Relaxed structures: Pmc21 AlInN2(010) [wurtzite (10-10)] on P4/nmm CaHBr(001)

5 cells of AlInN2(010) on 6 of CaHBr(001), with [001] along [110]; the film is strained by +1.2% and −0.9% in the plane and +0.1% along its normal. The learned potential PET-MAD placed the film on the substrate, for up to three pairs of terminations. DFT then relaxed up to 6 Å on each side of the interface, with the rest of the substrate held and the rest of the film rigid, and the same atoms of each slab alone.

The interface (40 Al, 36 Br, 36 Ca, 36 H, 40 In and 80 N atoms), relaxed in r2SCAN+rVV10:
268
Lattice="3.8405 3.8405 0 -11.5215 11.5215 0 0 0 60.48" pbc="T T F"
Br -1.922 3.845 7.844
Br 1.919 3.845 7.844
Br -5.762 7.685 7.844
Br -1.922 7.685 7.844
Br -9.603 11.526 7.844
Br -5.762 11.526 7.844
Ca -0.001 1.923 9.2
Ca -3.842 5.763 9.2
Ca -0.001 5.763 9.2
Ca -7.682 9.604 9.2
Ca -3.842 9.604 9.2
Ca -7.682 13.444 9.2
H -0.001 0.002 10.488
H 1.914 1.922 10.486
H -3.841 3.843 10.488
H -0.001 3.843 10.488
H -1.927 5.762 10.486
H 1.914 5.762 10.486
H -7.681 7.683 10.488
H -3.841 7.683 10.488
H -5.767 9.603 10.486
H -1.927 9.603 10.486
H -7.681 11.524 10.488
H -5.767 13.443 10.486
Ca -1.926 3.843 11.781
Ca 1.914 3.843 11.781
Ca -5.767 7.683 11.781
Ca -1.926 7.683 11.781
Ca -9.607 11.524 11.781
Ca -5.767 11.524 11.781
Br 0 1.92 13.081
Br -3.84 5.761 13.081
Br 0 5.761 13.081
Br -7.681 9.601 13.081
Br -3.841 9.601 13.081
Br -7.681 13.442 13.081
Br -1.92 3.841 15.752
Br 1.92 3.841 15.752
Br -5.761 7.681 15.752
Br -1.92 7.681 15.752
Br -9.601 11.521 15.752
Br -5.761 11.521 15.752
Ca 0 1.92 17.064
Ca -3.84 5.761 17.064
Ca 0 5.761 17.064
Ca -7.681 9.601 17.064
Ca -3.841 9.601 17.064
Ca -7.681 13.442 17.064
H 0 0 18.357
H -1.92 1.92 18.357
H 1.92 1.92 18.357
H -3.841 3.841 18.357
H 0 3.841 18.357
H -5.761 5.761 18.357
H -1.92 5.761 18.357
H -7.681 7.681 18.357
H -3.84 7.681 18.357
H -9.601 9.601 18.357
H -5.761 9.601 18.357
H -7.681 11.521 18.357
Ca -1.92 3.841 19.649
Ca 1.92 3.841 19.649
Ca -5.761 7.681 19.649
Ca -1.92 7.681 19.649
Ca -9.601 11.521 19.649
Ca -5.761 11.521 19.649
Br 0 1.92 20.961
Br -3.84 5.761 20.961
Br 0 5.761 20.961
Br -7.681 9.601 20.961
Br -3.841 9.601 20.961
Br -7.681 13.442 20.961
Br -1.92 3.841 23.632
Br 1.92 3.841 23.632
Br -5.761 7.681 23.632
Br -1.92 7.681 23.632
Br -9.601 11.521 23.632
Br -5.761 11.521 23.632
Ca 0.001 1.917 24.886
Ca -3.845 5.763 24.895
Ca -7.68 9.597 24.902
Ca -0.001 5.76 24.973
Ca -3.84 9.599 24.971
Ca -7.681 13.44 24.973
H -0.004 0.032 26.21
H -1.882 1.911 26.204
H 1.886 1.923 26.213
H 0.008 3.799 26.208
H -3.852 3.877 26.211
H -5.733 5.756 26.22
H -1.961 5.77 26.214
H -3.839 7.649 26.223
H -7.685 7.706 26.223
H -9.568 9.589 26.22
H -5.79 9.602 26.227
H -7.672 11.483 26.224
Ca -1.92 3.837 27.425
Ca -9.604 11.52 27.446
Ca 1.924 3.838 27.525
Ca -5.76 7.676 27.467
Ca -1.925 7.685 27.536
Ca -5.754 11.511 27.533
Br 0.005 5.752 28.662
Br -3.833 9.592 28.727
Br -7.692 13.452 28.694
Br -0.004 1.922 28.923
Br -3.842 5.753 28.946
Br -7.687 9.589 28.96
N 2.093 3.66 31.758
N -0.214 5.965 31.839
N -2.51 8.264 31.769
N -4.825 10.579 31.791
N -7.119 12.872 31.838
In -0.292 1.276 31.876
In -4.893 5.873 31.89
In -7.218 8.191 31.92
In -2.611 3.568 31.99
In -9.509 10.472 31.973
Al 0.604 4.454 32.58
Al -1.72 6.776 32.59
Al -4.01 9.072 32.56
Al -6.315 11.37 32.601
Al -8.631 13.691 32.574
N -0.733 3.116 32.816
N -3.055 5.441 32.831
N -5.351 7.731 32.787
N -7.648 10.035 32.842
N -9.968 12.35 32.804
N 1.189 5.048 34.345
N -3.425 9.658 34.328
N -8.04 14.275 34.34
N -1.125 7.364 34.353
N -5.724 11.964 34.36
Al -1.322 2.534 34.546
Al -5.937 7.146 34.529
Al -10.552 11.763 34.539
Al -3.639 4.853 34.554
Al -8.236 9.45 34.56
N 0.213 1.776 35.381
In 1.76 3.324 35.44
N -2.095 4.077 35.376
In -0.543 5.629 35.431
N -4.404 6.391 35.379
In -2.853 7.938 35.437
N -6.695 8.681 35.379
In -5.147 10.232 35.436
N -9.012 10.995 35.376
In -7.46 12.546 35.433
In -0.172 1.396 37.472
In -2.476 3.7 37.472
In -4.78 6.005 37.472
In -7.085 8.309 37.472
In -9.389 10.613 37.472
N 2.124 3.684 37.551
N -0.181 5.989 37.551
N -2.485 8.293 37.551
N -4.789 10.597 37.551
N -7.094 12.902 37.551
Al 0.596 4.465 38.421
Al -1.708 6.769 38.421
Al -4.012 9.073 38.421
Al -6.317 11.377 38.421
Al -8.621 13.682 38.421
N -0.743 3.134 38.574
N -3.047 5.438 38.574
N -5.351 7.742 38.574
N -7.656 10.046 38.574
N -9.96 12.351 38.574
N 1.181 5.055 40.111
N -1.123 7.359 40.111
N -3.428 9.663 40.111
N -5.732 11.968 40.111
N -8.036 14.272 40.111
Al -1.322 2.546 40.266
Al -3.627 4.85 40.266
Al -5.931 7.154 40.266
Al -8.235 9.459 40.266
Al -10.54 11.763 40.266
N 0.205 1.766 41.137
N -2.1 4.07 41.137
N -4.404 6.374 41.137
N -6.708 8.678 41.137
N -9.012 10.983 41.137
In 1.751 3.316 41.214
In -0.553 5.62 41.214
In -2.857 7.924 41.214
In -5.162 10.229 41.214
In -7.466 12.533 41.214
In -0.172 1.396 43.237
In -2.476 3.7 43.237
In -4.78 6.005 43.237
In -7.085 8.309 43.237
In -9.389 10.613 43.237
N 2.124 3.684 43.316
N -0.181 5.989 43.316
N -2.485 8.293 43.316
N -4.789 10.597 43.316
N -7.094 12.902 43.316
Al 0.596 4.465 44.186
Al -1.708 6.769 44.186
Al -4.012 9.073 44.186
Al -6.317 11.377 44.186
Al -8.621 13.682 44.186
N -0.743 3.134 44.339
N -3.047 5.438 44.339
N -5.351 7.742 44.339
N -7.656 10.046 44.339
N -9.96 12.351 44.339
N 1.181 5.055 45.876
N -1.123 7.359 45.876
N -3.428 9.663 45.876
N -5.732 11.968 45.876
N -8.036 14.272 45.876
Al -1.322 2.546 46.031
Al -3.627 4.85 46.031
Al -5.931 7.154 46.031
Al -8.235 9.459 46.031
Al -10.54 11.763 46.031
N 0.205 1.766 46.902
N -2.1 4.07 46.902
N -4.404 6.374 46.902
N -6.708 8.678 46.902
N -9.012 10.983 46.902
In 1.751 3.316 46.979
In -0.553 5.62 46.979
In -2.857 7.924 46.979
In -5.162 10.229 46.979
In -7.466 12.533 46.979
In -0.156 1.406 49.006
In -2.46 3.711 49.006
In -4.764 6.015 49.006
In -7.069 8.319 49.006
In -9.373 10.623 49.006
N 2.135 3.695 49.065
N -0.17 5.999 49.065
N -2.474 8.304 49.065
N -4.778 10.608 49.065
N -7.083 12.912 49.065
Al 0.596 4.46 49.887
Al -1.709 6.764 49.887
Al -4.013 9.069 49.887
Al -6.317 11.373 49.887
Al -8.622 13.677 49.887
N -0.735 3.132 50.106
N -3.039 5.436 50.106
N -5.343 7.741 50.106
N -7.648 10.045 50.106
N -9.952 12.349 50.106
N 1.181 5.043 51.625
N -1.124 7.347 51.625
N -3.428 9.651 51.625
N -5.732 11.956 51.625
N -8.037 14.26 51.625
Al -1.326 2.538 51.868
Al -3.63 4.842 51.868
Al -5.935 7.147 51.868
Al -8.239 9.451 51.868
Al -10.543 11.755 51.868
In 1.614 3.17 52.483
In -0.69 5.474 52.483
In -2.995 7.778 52.483
In -5.299 10.082 52.483
In -7.603 12.387 52.483
N 0.174 1.734 52.655
N -2.13 4.039 52.655
N -4.435 6.343 52.655
N -6.739 8.647 52.655
N -9.043 10.952 52.655

The strained slab of Pmc21 AlInN2(010) [wurtzite (10-10)] alone (40 Al, 40 In and 80 N atoms), relaxed in r2SCAN+rVV10:
160
Lattice="3.8405 3.8405 0 -11.5215 11.5215 0 0 0 34.56" pbc="T T F"
N 2.095 3.659 6.853
N -0.21 5.963 6.853
N -2.514 8.268 6.853
N -4.818 10.572 6.853
N -7.122 12.876 6.853
In -0.302 1.262 6.996
In -2.606 3.566 6.996
In -4.911 5.87 6.996
In -7.215 8.175 6.996
In -9.519 10.479 6.996
Al 0.594 4.463 7.628
Al -1.71 6.767 7.628
Al -4.014 9.072 7.628
Al -6.318 11.376 7.628
Al -8.623 13.68 7.628
N -0.741 3.127 7.874
N -3.046 5.431 7.874
N -5.35 7.735 7.874
N -7.654 10.04 7.874
N -9.959 12.344 7.874
N 1.184 5.052 9.399
N -1.121 7.356 9.399
N -3.425 9.661 9.399
N -5.729 11.965 9.399
N -8.033 14.27 9.399
Al -1.329 2.54 9.604
Al -3.633 4.844 9.605
Al -5.938 7.149 9.604
Al -8.242 9.453 9.604
Al -10.546 11.757 9.604
N 0.211 1.776 10.434
N -2.094 4.08 10.434
N -4.398 6.384 10.434
N -6.702 8.688 10.434
N -9.007 10.993 10.434
In 1.761 3.325 10.49
In -0.543 5.63 10.49
In -2.848 7.934 10.49
In -5.152 10.238 10.49
In -7.456 12.543 10.49
In -0.172 1.397 12.527
In -2.476 3.701 12.527
In -4.78 6.006 12.527
In -7.085 8.31 12.527
In -9.389 10.614 12.527
N 2.123 3.685 12.606
N -0.181 5.99 12.606
N -2.485 8.294 12.606
N -4.789 10.598 12.606
N -7.094 12.903 12.606
Al 0.596 4.465 13.476
Al -1.708 6.77 13.476
Al -4.012 9.074 13.476
Al -6.317 11.378 13.476
Al -8.621 13.683 13.476
N -0.743 3.135 13.629
N -3.047 5.439 13.629
N -5.351 7.743 13.629
N -7.656 10.047 13.629
N -9.96 12.352 13.629
N 1.181 5.056 15.166
N -1.123 7.36 15.166
N -3.428 9.664 15.166
N -5.732 11.969 15.166
N -8.036 14.273 15.166
Al -1.322 2.546 15.321
Al -3.627 4.851 15.321
Al -5.931 7.155 15.321
Al -8.235 9.459 15.321
Al -10.54 11.764 15.321
N 0.205 1.766 16.192
N -2.1 4.071 16.192
N -4.404 6.375 16.192
N -6.708 8.679 16.192
N -9.013 10.984 16.192
In 1.751 3.316 16.269
In -0.553 5.621 16.269
In -2.858 7.925 16.269
In -5.162 10.229 16.269
In -7.466 12.534 16.269
In -0.172 1.397 18.292
In -2.476 3.701 18.292
In -4.78 6.006 18.292
In -7.085 8.31 18.292
In -9.389 10.614 18.292
N 2.123 3.685 18.371
N -0.181 5.99 18.371
N -2.485 8.294 18.371
N -4.789 10.598 18.371
N -7.094 12.903 18.371
Al 0.596 4.465 19.241
Al -1.708 6.77 19.241
Al -4.012 9.074 19.241
Al -6.317 11.378 19.241
Al -8.621 13.683 19.241
N -0.743 3.135 19.394
N -3.047 5.439 19.394
N -5.351 7.743 19.394
N -7.656 10.047 19.394
N -9.96 12.352 19.394
N 1.181 5.056 20.931
N -1.123 7.36 20.931
N -3.428 9.664 20.931
N -5.732 11.969 20.931
N -8.036 14.273 20.931
Al -1.322 2.546 21.086
Al -3.627 4.851 21.086
Al -5.931 7.155 21.086
Al -8.235 9.459 21.086
Al -10.54 11.764 21.086
N 0.205 1.766 21.956
In 1.751 3.316 22.034
N -2.1 4.071 21.956
In -0.553 5.621 22.034
N -4.404 6.375 21.956
In -2.858 7.925 22.034
N -6.708 8.679 21.956
In -5.162 10.229 22.034
N -9.013 10.984 21.956
In -7.466 12.534 22.034
In -0.156 1.407 24.061
In -2.46 3.712 24.061
N 2.134 3.696 24.12
In -4.764 6.016 24.061
N -0.17 6 24.12
In -7.069 8.32 24.061
N -2.474 8.305 24.12
In -9.373 10.624 24.061
N -4.779 10.609 24.12
N -7.083 12.913 24.12
Al 0.595 4.461 24.942
Al -1.709 6.765 24.942
Al -4.013 9.07 24.942
Al -6.317 11.374 24.942
Al -8.622 13.678 24.942
N -0.735 3.133 25.161
N -3.039 5.437 25.161
N -5.343 7.741 25.161
N -7.648 10.046 25.161
N -9.952 12.35 25.161
N 1.18 5.043 26.68
N -1.124 7.348 26.68
N -3.428 9.652 26.68
N -5.732 11.956 26.68
N -8.037 14.261 26.68
Al -1.326 2.539 26.923
Al -3.63 4.843 26.923
Al -5.935 7.147 26.923
Al -8.239 9.452 26.923
Al -10.543 11.756 26.923
In 1.614 3.17 27.538
In -0.69 5.475 27.538
In -2.995 7.779 27.538
In -5.299 10.083 27.538
In -7.603 12.388 27.538
N 0.174 1.735 27.71
N -2.131 4.04 27.71
N -4.435 6.344 27.71
N -6.739 8.648 27.71
N -9.043 10.952 27.71
